Relaxed structures from a DFT study of atomic H adsorbed on Si-terminated Mo3Si(110) precovered with 7.4 Br per nm²

They can include metastable forms and reference structures, such as a clean host or a free molecule. Learned potentials proposed many of the starting structures, and made any amorphous part.

A slab (Br10Mo48Si24), relaxed in rev-vdW-DF2 with the first 32 atoms held:
82
Lattice="11.9807 0 0 -3.9936 11.2955 0 0 0 22.5" pbc="T T F"
Si 5.99 0 6
Si 9.984 1.412 6
Si 1.997 2.824 6
Si 5.99 4.236 6
Si -1.997 5.648 6
Si 1.997 7.06 6
Si 5.99 8.472 6
Si -1.997 9.884 6
Mo 0.499 0.706 6.865
Mo 3.494 0.706 6.865
Mo -0.499 3.53 6.865
Mo 8.486 3.53 6.865
Mo 4.493 6.354 6.865
Mo 7.488 6.354 6.865
Mo 0.499 9.178 6.865
Mo 3.494 9.178 6.865
Mo 7.987 0.706 7.729
Mo 5.99 2.118 7.729
Mo 3.994 3.53 7.729
Mo 1.997 4.942 7.729
Mo 0 6.354 7.729
Mo -1.997 7.766 7.729
Mo 7.987 9.178 7.729
Mo 5.99 10.589 7.729
Mo 1.498 2.118 8.594
Mo 10.483 2.118 8.594
Mo 6.489 4.942 8.594
Mo 9.485 4.942 8.594
Mo 2.496 7.766 8.594
Mo 5.491 7.766 8.594
Mo -1.498 10.589 8.594
Mo 1.498 10.589 8.594
Si 4.01 1.42 9.438
Si 7.984 2.817 9.421
Si -0.014 4.251 9.421
Si 3.986 5.639 9.441
Si 7.99 7.05 9.442
Si -0.01 8.475 9.43
Si 4.002 9.886 9.429
Si -3.978 11.288 9.437
Mo 9.438 0.612 10.323
Mo 6.548 0.771 10.318
Mo 5.451 3.475 10.333
Mo 2.546 3.591 10.324
Mo 1.426 6.283 10.316
Mo 6.569 9.249 10.331
Mo -1.452 6.479 10.37
Mo -2.555 9.061 10.37
Mo 2.009 0.74 11.103
Mo 0.017 2.13 11.136
Mo 9.981 3.515 11.064
Mo 3.998 7.763 11.072
Mo 1.995 9.172 11.142
Mo -0.004 10.588 11.11
Mo 7.974 4.931 11.152
Mo 5.986 6.338 11.158
Mo 7.588 2.278 12.046
Mo 0.417 4.757 12.029
Mo 4.4 2.014 12.07
Mo 3.597 5.024 12.065
Mo 4.359 10.431 12.091
Mo 7.585 10.791 12.08
Mo 8.317 7.511 12.245
Mo -0.32 8.032 12.237
Si 6.045 0.026 12.703
Si 9.982 1.387 12.686
Si 9.978 5.596 12.663
Si 2.011 7.037 12.666
Si 5.971 8.467 12.671
Si -1.986 9.932 12.669
Si 2.059 2.872 12.854
Si 5.943 4.166 12.867
Br -0.767 4.845 14.508
Br -3.249 10.655 14.533
Br 4.874 0.834 14.589
Br 8.687 2.085 14.582
Br 3.043 6.192 14.583
Br 4.969 9.464 14.604
Br 8.293 7.307 14.751
Br -0.17 8.281 14.756
Br 1.843 2.641 15.142
Br 6.132 4.484 15.13

A slab (Br10Mo48Si24), relaxed in rev-vdW-DF2 with the first 32 atoms held:
82
Lattice="11.9807 0 0 -3.9936 11.2955 0 0 0 22.5" pbc="T T F"
Si 5.99 0 6
Si 9.984 1.412 6
Si 1.997 2.824 6
Si 5.99 4.236 6
Si -1.997 5.648 6
Si 1.997 7.06 6
Si 5.99 8.472 6
Si -1.997 9.884 6
Mo 0.499 0.706 6.865
Mo 3.494 0.706 6.865
Mo -0.499 3.53 6.865
Mo 8.486 3.53 6.865
Mo 4.493 6.354 6.865
Mo 7.488 6.354 6.865
Mo 0.499 9.178 6.865
Mo 3.494 9.178 6.865
Mo 7.987 0.706 7.729
Mo 5.99 2.118 7.729
Mo 3.994 3.53 7.729
Mo 1.997 4.942 7.729
Mo 0 6.354 7.729
Mo -1.997 7.766 7.729
Mo 7.987 9.178 7.729
Mo 5.99 10.589 7.729
Mo 1.498 2.118 8.594
Mo 10.483 2.118 8.594
Mo 6.489 4.942 8.594
Mo 9.485 4.942 8.594
Mo 2.496 7.766 8.594
Mo 5.491 7.766 8.594
Mo -1.498 10.589 8.594
Mo 1.498 10.589 8.594
Si 4.001 1.412 9.422
Si 7.979 2.824 9.422
Si -0.019 4.244 9.433
Si 3.984 5.634 9.45
Si 7.995 7.058 9.429
Si -0.008 8.474 9.429
Si 4.003 9.898 9.45
Si -3.974 11.287 9.433
Mo 9.441 0.642 10.338
Mo 6.556 0.768 10.318
Mo 5.425 3.468 10.318
Mo 2.54 3.594 10.338
Mo 1.432 6.282 10.317
Mo 6.555 9.25 10.316
Mo -1.443 6.477 10.37
Mo -2.55 9.055 10.37
Mo 2.004 0.741 11.097
Mo 0 2.118 11.143
Mo 9.977 3.495 11.097
Mo 7.989 4.947 11.107
Mo 5.99 6.358 11.148
Mo 3.994 7.766 11.077
Mo 1.998 9.174 11.148
Mo -0.002 10.585 11.107
Mo 4.359 1.974 12.047
Mo 7.622 2.261 12.047
Mo 0.419 4.766 12.032
Mo 7.568 10.764 12.032
Mo 3.599 5.033 12.122
Mo 4.388 10.499 12.122
Mo 8.296 7.496 12.236
Mo -0.309 8.036 12.236
Si 6.058 0.032 12.707
Si 5.923 4.204 12.707
Si 9.976 5.602 12.658
Si 2.021 7.041 12.673
Si 5.966 8.492 12.673
Si -1.989 9.929 12.658
Si 9.953 1.375 12.856
Si 2.028 2.86 12.856
Br 4.779 0.82 14.54
Br 7.202 3.417 14.54
Br -0.746 4.917 14.503
Br -3.248 10.614 14.503
Br 3.033 6.154 14.617
Br 4.952 9.378 14.617
Br 8.183 7.212 14.755
Br -0.196 8.319 14.755
Br 10.118 1.595 15.145
Br 1.863 2.641 15.145

A slab (Br10Mo48Si24), relaxed in rev-vdW-DF2 with the first 32 atoms held:
82
Lattice="11.9807 0 0 -3.9936 11.2955 0 0 0 22.5" pbc="T T F"
Si 5.99 0 6
Si 9.984 1.412 6
Si 1.997 2.824 6
Si 5.99 4.236 6
Si -1.997 5.648 6
Si 1.997 7.06 6
Si 5.99 8.472 6
Si -1.997 9.884 6
Mo 0.499 0.706 6.865
Mo 3.494 0.706 6.865
Mo -0.499 3.53 6.865
Mo 8.486 3.53 6.865
Mo 4.493 6.354 6.865
Mo 7.488 6.354 6.865
Mo 0.499 9.178 6.865
Mo 3.494 9.178 6.865
Mo 7.987 0.706 7.729
Mo 5.99 2.118 7.729
Mo 3.994 3.53 7.729
Mo 1.997 4.942 7.729
Mo 0 6.354 7.729
Mo -1.997 7.766 7.729
Mo 7.987 9.178 7.729
Mo 5.99 10.589 7.729
Mo 1.498 2.118 8.594
Mo 10.483 2.118 8.594
Mo 6.489 4.942 8.594
Mo 9.485 4.942 8.594
Mo 2.496 7.766 8.594
Mo 5.491 7.766 8.594
Mo -1.498 10.589 8.594
Mo 1.498 10.589 8.594
Si 3.988 1.419 9.424
Si 7.981 2.809 9.439
Si -0.011 4.237 9.443
Si 3.977 5.652 9.424
Si 8.003 7.056 9.424
Si 0.011 8.47 9.443
Si 4 9.898 9.439
Si -3.988 11.289 9.424
Mo 9.441 0.656 10.333
Mo 6.533 0.756 10.333
Mo 5.426 3.452 10.309
Mo 2.532 3.635 10.33
Mo -2.532 9.073 10.33
Mo 6.555 9.255 10.309
Mo 1.401 6.267 10.368
Mo -1.401 6.441 10.367
Mo 1.997 0.706 11.068
Mo 7.978 4.93 11.068
Mo 5.99 6.354 11.123
Mo 4.003 7.777 11.067
Mo -0.012 2.113 11.154
Mo 9.979 3.516 11.159
Mo 2.002 9.192 11.158
Mo 0.012 10.595 11.154
Mo 4.404 1.95 12.037
Mo 7.576 10.757 12.037
Mo 7.581 2.215 12.072
Mo 3.663 5.11 12.079
Mo 8.319 7.598 12.079
Mo 4.399 10.492 12.073
Mo 0.315 4.711 12.251
Mo -0.316 7.996 12.251
Si 2.002 2.811 12.662
Si 5.964 4.202 12.685
Si 9.932 5.629 12.675
Si 2.049 7.079 12.674
Si 6.017 8.505 12.685
Si -2.003 9.897 12.662
Si 6.042 0.06 12.867
Si 9.932 1.352 12.867
Br 3.223 6.157 14.544
Br 8.757 6.549 14.544
Br 3.236 2.174 14.568
Br 7.048 3.308 14.6
Br 4.933 9.398 14.6
Br -3.236 10.534 14.569
Br 0.198 4.592 14.758
Br -0.199 8.114 14.757
Br 10.165 1.67 15.127
Br 1.814 11.037 15.127

A slab (Br10Mo48Si24), relaxed in rev-vdW-DF2 with the first 32 atoms held:
82
Lattice="11.9807 0 0 -3.9936 11.2955 0 0 0 22.5" pbc="T T F"
Si 5.99 0 6
Si 9.984 1.412 6
Si 1.997 2.824 6
Si 5.99 4.236 6
Si -1.997 5.648 6
Si 1.997 7.06 6
Si 5.99 8.472 6
Si -1.997 9.884 6
Mo 0.499 0.706 6.865
Mo 3.494 0.706 6.865
Mo -0.499 3.53 6.865
Mo 8.486 3.53 6.865
Mo 4.493 6.354 6.865
Mo 7.488 6.354 6.865
Mo 0.499 9.178 6.865
Mo 3.494 9.178 6.865
Mo 7.987 0.706 7.729
Mo 5.99 2.118 7.729
Mo 3.994 3.53 7.729
Mo 1.997 4.942 7.729
Mo 0 6.354 7.729
Mo -1.997 7.766 7.729
Mo 7.987 9.178 7.729
Mo 5.99 10.589 7.729
Mo 1.498 2.118 8.594
Mo 10.483 2.118 8.594
Mo 6.489 4.942 8.594
Mo 9.485 4.942 8.594
Mo 2.496 7.766 8.594
Mo 5.491 7.766 8.594
Mo -1.498 10.589 8.594
Mo 1.498 10.589 8.594
Si 3.997 1.416 9.434
Si 7.99 2.828 9.439
Si 0.019 4.243 9.437
Si 4.002 5.638 9.419
Si 7.979 7.07 9.419
Si -0.019 8.465 9.437
Si 3.991 9.879 9.439
Si 7.984 11.291 9.434
Mo 9.44 0.606 10.338
Mo 6.534 0.806 10.338
Mo 2.565 3.592 10.321
Mo 1.453 6.289 10.325
Mo -1.453 6.418 10.325
Mo -2.565 9.115 10.322
Mo 5.436 3.419 10.356
Mo 6.545 9.288 10.356
Mo -0.008 2.114 11.103
Mo 9.998 3.563 11.101
Mo 8.005 4.956 11.143
Mo 5.99 6.354 11.068
Mo 3.976 7.751 11.143
Mo 1.983 9.144 11.101
Mo 0.009 10.594 11.103
Mo 1.997 0.706 11.156
Mo 3.593 5.122 12.04
Mo 8.387 7.585 12.04
Mo 7.586 2.326 12.088
Mo 0.397 4.852 12.065
Mo -0.397 7.855 12.065
Mo 4.394 10.382 12.087
Mo 4.341 1.875 12.246
Mo 7.64 10.832 12.246
Si 10.001 1.448 12.663
Si 2.008 2.845 12.679
Si 5.997 4.223 12.689
Si 5.984 8.485 12.69
Si -2.008 9.864 12.679
Si 1.979 11.259 12.663
Si -1.937 5.704 12.856
Si 1.937 7.003 12.855
Br 8.797 2.19 14.537
Br 4.712 5.051 14.52
Br 7.269 7.656 14.52
Br 3.185 10.518 14.537
Br 0.914 3.637 14.58
Br -0.915 9.069 14.579
Br 4.248 1.611 14.779
Br 7.733 11.095 14.779
Br 9.866 5.476 15.147
Br 2.115 7.232 15.147

A slab (Br10HMo48Si24), relaxed in rev-vdW-DF2 with the first 32 atoms held:
83
Lattice="11.9807 0 0 -3.9936 11.2955 0 0 0 22.5" pbc="T T F"
Si 5.99 0 6
Si 9.984 1.412 6
Si 1.997 2.824 6
Si 5.99 4.236 6
Si -1.997 5.648 6
Si 1.997 7.06 6
Si 5.99 8.472 6
Si -1.997 9.884 6
Mo 0.499 0.706 6.865
Mo 3.494 0.706 6.865
Mo -0.499 3.53 6.865
Mo 8.486 3.53 6.865
Mo 4.493 6.354 6.865
Mo 7.488 6.354 6.865
Mo 0.499 9.178 6.865
Mo 3.494 9.178 6.865
Mo 7.987 0.706 7.729
Mo 5.99 2.118 7.729
Mo 3.994 3.53 7.729
Mo 1.997 4.942 7.729
Mo 0 6.354 7.729
Mo -1.997 7.766 7.729
Mo 7.987 9.178 7.729
Mo 5.99 10.589 7.729
Mo 1.498 2.118 8.594
Mo 10.483 2.118 8.594
Mo 6.489 4.942 8.594
Mo 9.485 4.942 8.594
Mo 2.496 7.766 8.594
Mo 5.491 7.766 8.594
Mo -1.498 10.589 8.594
Mo 1.498 10.589 8.594
Si 3.982 1.425 9.422
Si 0.006 4.232 9.437
Si 3.987 5.651 9.43
Si 7.991 7.062 9.43
Si 0.013 8.459 9.434
Si 4.005 9.893 9.445
Si 7.984 11.29 9.423
Si 7.983 2.813 9.45
Mo 9.445 0.654 10.336
Mo 6.541 0.766 10.332
Mo 5.428 3.455 10.313
Mo -1.422 6.421 10.328
Mo -2.545 9.083 10.317
Mo 6.54 9.248 10.317
Mo 2.546 3.655 10.364
Mo 1.442 6.24 10.369
Mo 1.995 0.691 11.063
Mo 0.001 2.12 11.142
Mo 7.991 4.937 11.078
Mo 5.989 6.348 11.144
Mo 3.992 7.765 11.115
Mo 2.008 9.207 11.104
Mo 0.004 10.591 11.127
Mo 9.982 3.518 11.164
Mo 4.403 1.937 12.027
Mo 7.596 10.747 12.049
Mo 7.588 2.186 12.108
Mo 8.354 7.614 12.091
Mo -0.409 7.955 12.079
Mo 4.406 10.504 12.105
Mo 0.332 4.699 12.243
Mo 3.676 5.203 12.239
Si 1.997 2.785 12.66
Si 6.003 4.212 12.661
Si 9.966 5.652 12.675
Si 2.008 7.103 12.67
Si 6.044 8.498 12.7
Si -2.003 9.846 12.685
Si 1.956 11.294 12.829
Si 10.049 1.388 12.857
H 8.161 0.755 13.212
Br 3.221 2.022 14.509
Br 0.749 7.83 14.533
Br 7.026 3.37 14.592
Br 8.956 6.637 14.609
Br 4.882 9.286 14.604
Br -3.284 10.561 14.586
Br 0.312 4.488 14.751
Br 3.825 5.46 14.759
Br 10.149 1.674 15.13
Br 1.847 11.113 15.126

A slab (Br10HMo48Si24), relaxed in rev-vdW-DF2 with the first 32 atoms held:
83
Lattice="11.9807 0 0 -3.9936 11.2955 0 0 0 22.5" pbc="T T F"
Si 5.99 0 6
Si 9.984 1.412 6
Si 1.997 2.824 6
Si 5.99 4.236 6
Si -1.997 5.648 6
Si 1.997 7.06 6
Si 5.99 8.472 6
Si -1.997 9.884 6
Mo 0.499 0.706 6.865
Mo 3.494 0.706 6.865
Mo -0.499 3.53 6.865
Mo 8.486 3.53 6.865
Mo 4.493 6.354 6.865
Mo 7.488 6.354 6.865
Mo 0.499 9.178 6.865
Mo 3.494 9.178 6.865
Mo 7.987 0.706 7.729
Mo 5.99 2.118 7.729
Mo 3.994 3.53 7.729
Mo 1.997 4.942 7.729
Mo 0 6.354 7.729
Mo -1.997 7.766 7.729
Mo 7.987 9.178 7.729
Mo 5.99 10.589 7.729
Mo 1.498 2.118 8.594
Mo 10.483 2.118 8.594
Mo 6.489 4.942 8.594
Mo 9.485 4.942 8.594
Mo 2.496 7.766 8.594
Mo 5.491 7.766 8.594
Mo -1.498 10.589 8.594
Mo 1.498 10.589 8.594
Si 3.98 1.421 9.437
Si 7.977 2.822 9.429
Si 0.008 4.229 9.43
Si 3.996 5.651 9.442
Si 7.995 7.071 9.441
Si 0.01 8.462 9.423
Si 3.99 9.882 9.436
Si 7.972 11.286 9.437
Mo 9.431 0.65 10.304
Mo 6.539 0.797 10.326
Mo 5.416 3.458 10.327
Mo 1.452 6.229 10.342
Mo -1.425 6.42 10.307
Mo -2.546 9.117 10.324
Mo 6.526 9.236 10.335
Mo 2.552 3.644 10.364
Mo 1.98 0.675 11.102
Mo 0.002 2.118 11.113
Mo 9.985 3.531 11.145
Mo 7.988 4.941 11.072
Mo 1.976 9.199 11.085
Mo -0.024 10.589 11.141
Mo 6.003 6.363 11.16
Mo 4.015 7.749 11.168
Mo -0.431 7.938 12.024
Mo 4.392 1.927 12.08
Mo 7.629 2.275 12.094
Mo 8.39 7.676 12.066
Mo 4.427 10.482 12.065
Mo 7.582 10.701 12.074
Mo 0.32 4.679 12.241
Mo 3.668 5.174 12.253
H 3.291 8.953 12.457
Si 5.99 0.071 12.701
Si 9.938 1.371 12.715
Si 1.984 2.781 12.668
Si 6.014 4.232 12.672
Si -2.005 5.677 12.67
Si 1.949 6.998 12.655
Si 6.087 8.559 12.875
Si -2.057 9.833 12.851
Br 3.234 2.045 14.534
Br 0.827 7.899 14.492
Br 11.144 0.609 14.603
Br 7.022 3.254 14.604
Br 8.922 6.511 14.588
Br 3.264 10.723 14.629
Br 0.181 4.448 14.761
Br 3.722 5.389 14.76
Br 5.821 8.254 15.129
Br -1.827 10.05 15.139

A slab (Br10HMo48Si24), relaxed in rev-vdW-DF2 with the first 32 atoms held:
83
Lattice="11.9807 0 0 -3.9936 11.2955 0 0 0 22.5" pbc="T T F"
Si 5.99 0 6
Si 9.984 1.412 6
Si 1.997 2.824 6
Si 5.99 4.236 6
Si -1.997 5.648 6
Si 1.997 7.06 6
Si 5.99 8.472 6
Si -1.997 9.884 6
Mo 0.499 0.706 6.865
Mo 3.494 0.706 6.865
Mo -0.499 3.53 6.865
Mo 8.486 3.53 6.865
Mo 4.493 6.354 6.865
Mo 7.488 6.354 6.865
Mo 0.499 9.178 6.865
Mo 3.494 9.178 6.865
Mo 7.987 0.706 7.729
Mo 5.99 2.118 7.729
Mo 3.994 3.53 7.729
Mo 1.997 4.942 7.729
Mo 0 6.354 7.729
Mo -1.997 7.766 7.729
Mo 7.987 9.178 7.729
Mo 5.99 10.589 7.729
Mo 1.498 2.118 8.594
Mo 10.483 2.118 8.594
Mo 6.489 4.942 8.594
Mo 9.485 4.942 8.594
Mo 2.496 7.766 8.594
Mo 5.491 7.766 8.594
Mo -1.498 10.589 8.594
Mo 1.498 10.589 8.594
Si 3.987 1.42 9.42
Si 7.972 2.814 9.446
Si 0 4.237 9.435
Si 3.994 5.644 9.436
Si 7.987 7.063 9.436
Si -0.001 8.471 9.435
Si 4.008 9.892 9.445
Si -3.987 11.286 9.42
Mo 9.44 0.642 10.329
Mo 6.535 0.769 10.332
Mo 5.429 3.464 10.318
Mo 1.456 6.258 10.337
Mo -1.455 6.449 10.337
Mo 6.55 9.245 10.319
Mo 2.554 3.642 10.351
Mo -2.555 9.065 10.351
Mo 1.996 0.706 11.067
Mo -0.003 2.115 11.132
Mo 9.971 3.499 11.105
Mo 7.994 4.942 11.11
Mo 3.987 7.764 11.108
Mo 2.01 9.208 11.102
Mo 0.004 10.592 11.133
Mo 5.991 6.354 11.16
Mo 4.385 1.94 12.04
Mo 7.594 10.766 12.042
Mo 7.586 2.192 12.107
Mo 0.407 4.746 12.087
Mo -0.404 7.963 12.087
Mo 4.398 10.517 12.104
Mo 3.647 5.181 12.249
Mo 8.334 7.526 12.249
Si 1.995 2.847 12.689
Si 5.975 4.212 12.676
Si 9.967 5.614 12.665
Si 2.014 7.093 12.666
Si 6.004 8.494 12.679
Si -1.994 9.859 12.689
Si 5.946 0.007 12.832
Si 10.034 1.404 12.842
H 8.109 0.745 13.214
Br 3.268 2.008 14.523
Br -0.808 4.884 14.541
Br 0.811 7.833 14.542
Br -3.267 10.697 14.522
Br 7.061 3.418 14.59
Br 4.923 9.28 14.595
Br 3.736 5.447 14.785
Br 8.246 7.259 14.784
Br 10.142 1.607 15.138
Br 1.868 11.116 15.13

A slab (Br10HMo48Si24), relaxed in rev-vdW-DF2 with the first 32 atoms held:
83
Lattice="11.9807 0 0 -3.9936 11.2955 0 0 0 22.5" pbc="T T F"
Si 5.99 0 6
Si 9.984 1.412 6
Si 1.997 2.824 6
Si 5.99 4.236 6
Si -1.997 5.648 6
Si 1.997 7.06 6
Si 5.99 8.472 6
Si -1.997 9.884 6
Mo 0.499 0.706 6.865
Mo 3.494 0.706 6.865
Mo -0.499 3.53 6.865
Mo 8.486 3.53 6.865
Mo 4.493 6.354 6.865
Mo 7.488 6.354 6.865
Mo 0.499 9.178 6.865
Mo 3.494 9.178 6.865
Mo 7.987 0.706 7.729
Mo 5.99 2.118 7.729
Mo 3.994 3.53 7.729
Mo 1.997 4.942 7.729
Mo 0 6.354 7.729
Mo -1.997 7.766 7.729
Mo 7.987 9.178 7.729
Mo 5.99 10.589 7.729
Mo 1.498 2.118 8.594
Mo 10.483 2.118 8.594
Mo 6.489 4.942 8.594
Mo 9.485 4.942 8.594
Mo 2.496 7.766 8.594
Mo 5.491 7.766 8.594
Mo -1.498 10.589 8.594
Mo 1.498 10.589 8.594
Si 11.972 0.004 9.431
Si 4.004 1.415 9.43
Si 8 2.816 9.435
Si 0.016 4.247 9.438
Si 3.994 5.648 9.439
Si 7.977 7.074 9.419
Si -0.006 8.457 9.442
Si 3.994 9.882 9.435
Mo 6.566 0.776 10.326
Mo 5.44 3.443 10.326
Mo 2.548 3.594 10.309
Mo 1.468 6.297 10.343
Mo -1.445 6.413 10.326
Mo -2.568 9.109 10.31
Mo 9.427 0.59 10.366
Mo 6.531 9.301 10.354
Mo 1.996 0.704 11.144
Mo -0.003 2.113 11.111
Mo 9.998 3.558 11.101
Mo 8.015 4.948 11.136
Mo 6.011 6.33 11.068
Mo 0.001 10.588 11.072
Mo 3.998 7.771 11.169
Mo 1.99 9.164 11.158
Mo 8.411 7.585 12.026
Mo 4.357 1.97 12.09
Mo 7.586 2.309 12.078
Mo 0.41 4.824 12.082
Mo 3.603 5.053 12.082
Mo -0.419 7.87 12.071
Mo 4.322 10.347 12.246
Mo 7.66 10.846 12.238
Si 9.995 1.454 12.669
Si 2.05 2.858 12.712
Si 6.013 4.199 12.692
Si 6.023 8.468 12.661
Si -1.994 9.867 12.668
Si 1.977 11.294 12.669
Si -1.936 5.691 12.848
H 3.642 6.806 12.763
Si 1.812 6.949 12.918
Br 8.735 2.175 14.533
Br 7.198 7.645 14.511
Br 4.963 0.98 14.6
Br 0.849 3.613 14.607
Br 4.718 4.83 14.615
Br -0.96 9.019 14.59
Br 4.274 10.112 14.752
Br 7.797 11.091 14.76
Br 9.83 5.467 15.137
Br 2.123 7.264 15.165

A slab (Br10HMo48Si24), relaxed in rev-vdW-DF2 with the first 32 atoms held:
83
Lattice="11.9807 0 0 -3.9936 11.2955 0 0 0 22.5" pbc="T T F"
Si 5.99 0 6
Si 9.984 1.412 6
Si 1.997 2.824 6
Si 5.99 4.236 6
Si -1.997 5.648 6
Si 1.997 7.06 6
Si 5.99 8.472 6
Si -1.997 9.884 6
Mo 0.499 0.706 6.865
Mo 3.494 0.706 6.865
Mo -0.499 3.53 6.865
Mo 8.486 3.53 6.865
Mo 4.493 6.354 6.865
Mo 7.488 6.354 6.865
Mo 0.499 9.178 6.865
Mo 3.494 9.178 6.865
Mo 7.987 0.706 7.729
Mo 5.99 2.118 7.729
Mo 3.994 3.53 7.729
Mo 1.997 4.942 7.729
Mo 0 6.354 7.729
Mo -1.997 7.766 7.729
Mo 7.987 9.178 7.729
Mo 5.99 10.589 7.729
Mo 1.498 2.118 8.594
Mo 10.483 2.118 8.594
Mo 6.489 4.942 8.594
Mo 9.485 4.942 8.594
Mo 2.496 7.766 8.594
Mo 5.491 7.766 8.594
Mo -1.498 10.589 8.594
Mo 1.498 10.589 8.594
Si 3.999 1.403 9.441
Si 7.974 2.828 9.428
Si 0.007 4.237 9.43
Si 4.013 5.637 9.44
Si 8.003 7.071 9.438
Si -0.005 8.469 9.423
Si 3.974 9.89 9.435
Si 7.982 11.285 9.441
Mo 9.418 0.647 10.294
Mo 2.57 3.596 10.318
Mo 1.451 6.261 10.312
Mo -1.441 6.416 10.311
Mo -2.536 9.124 10.334
Mo 6.535 9.243 10.326
Mo 6.536 0.831 10.372
Mo 5.433 3.414 10.368
Mo -0.001 2.112 11.074
Mo 9.979 3.518 11.144
Mo 7.986 4.935 11.109
Mo 6.014 6.383 11.107
Mo 4.024 7.753 11.149
Mo 1.975 9.175 11.084
Mo 1.989 0.7 11.159
Mo -0.022 10.591 11.157
Mo -0.416 7.919 12.039
Mo 4.451 10.474 12.042
Mo 0.354 4.776 12.09
Mo 3.579 5.109 12.077
Mo 8.396 7.655 12.072
Mo 7.589 10.68 12.069
Mo 4.31 1.881 12.249
Mo 7.676 2.381 12.243
H 3.296 8.944 12.435
Si 5.977 0 12.676
Si 9.993 1.365 12.684
Si 1.975 2.84 12.677
Si 6.004 4.277 12.669
Si -1.943 5.681 12.707
Si 1.957 6.952 12.682
Si 6.093 8.54 12.862
Si -2.045 9.816 12.865
Br 4.754 5.012 14.528
Br 11.078 0.571 14.604
Br 0.942 3.826 14.61
Br 8.853 6.478 14.595
Br 0.756 7.782 14.563
Br 3.2 10.594 14.55
Br 4.281 1.668 14.759
Br 7.824 2.695 14.756
Br 5.799 8.312 15.136
Br -1.845 10.113 15.13

A slab (Br10Mo48Si24), relaxed in rev-vdW-DF2 with the first 32 atoms held:
82
Lattice="11.9807 0 0 -3.9936 11.2955 0 0 0 22.5" pbc="T T F"
Si 5.99 0 6
Si 9.984 1.412 6
Si 1.997 2.824 6
Si 5.99 4.236 6
Si -1.997 5.648 6
Si 1.997 7.06 6
Si 5.99 8.472 6
Si -1.997 9.884 6
Mo 0.499 0.706 6.865
Mo 3.494 0.706 6.865
Mo -0.499 3.53 6.865
Mo 8.486 3.53 6.865
Mo 4.493 6.354 6.865
Mo 7.488 6.354 6.865
Mo 0.499 9.178 6.865
Mo 3.494 9.178 6.865
Mo 7.987 0.706 7.729
Mo 5.99 2.118 7.729
Mo 3.994 3.53 7.729
Mo 1.997 4.942 7.729
Mo 0 6.354 7.729
Mo -1.997 7.766 7.729
Mo 7.987 9.178 7.729
Mo 5.99 10.589 7.729
Mo 1.498 2.118 8.594
Mo 10.483 2.118 8.594
Mo 6.489 4.942 8.594
Mo 9.485 4.942 8.594
Mo 2.496 7.766 8.594
Mo 5.491 7.766 8.594
Mo -1.498 10.589 8.594
Mo 1.498 10.589 8.594
Si 3.979 1.426 9.421
Si 7.979 2.815 9.441
Si 0.003 4.227 9.441
Si 3.983 5.651 9.429
Si 7.995 7.062 9.429
Si 0.016 8.464 9.437
Si 4.01 9.892 9.437
Si 7.984 11.289 9.421
Mo 9.445 0.65 10.333
Mo 6.539 0.767 10.324
Mo 5.421 3.46 10.313
Mo -1.419 6.426 10.332
Mo -2.543 9.085 10.322
Mo 6.548 9.243 10.318
Mo 2.542 3.655 10.37
Mo 1.439 6.237 10.371
Mo 1.995 0.691 11.063
Mo 7.99 4.939 11.073
Mo 5.988 6.347 11.142
Mo 3.991 7.763 11.11
Mo 2.01 9.213 11.102
Mo 0.017 10.601 11.136
Mo -0.013 2.109 11.152
Mo 9.978 3.514 11.158
Mo 4.413 1.937 12.027
Mo 7.588 10.75 12.046
Mo 7.59 2.198 12.065
Mo 8.352 7.61 12.09
Mo -0.403 7.968 12.079
Mo 4.398 10.486 12.07
Mo 0.328 4.686 12.244
Mo 3.677 5.207 12.238
Si 1.992 2.773 12.663
Si 6.004 4.209 12.668
Si 9.963 5.644 12.671
Si 2.009 7.107 12.668
Si 6.044 8.496 12.703
Si -1.999 9.859 12.687
Si 6.052 0.05 12.854
Si 9.935 1.342 12.867
Br 3.229 2.023 14.507
Br 0.746 7.828 14.531
Br 7.041 3.369 14.586
Br 8.964 6.637 14.603
Br 4.874 9.307 14.589
Br -3.294 10.56 14.582
Br 0.305 4.48 14.751
Br 3.824 5.458 14.756
Br 10.125 1.658 15.131
Br 1.841 11.111 15.141
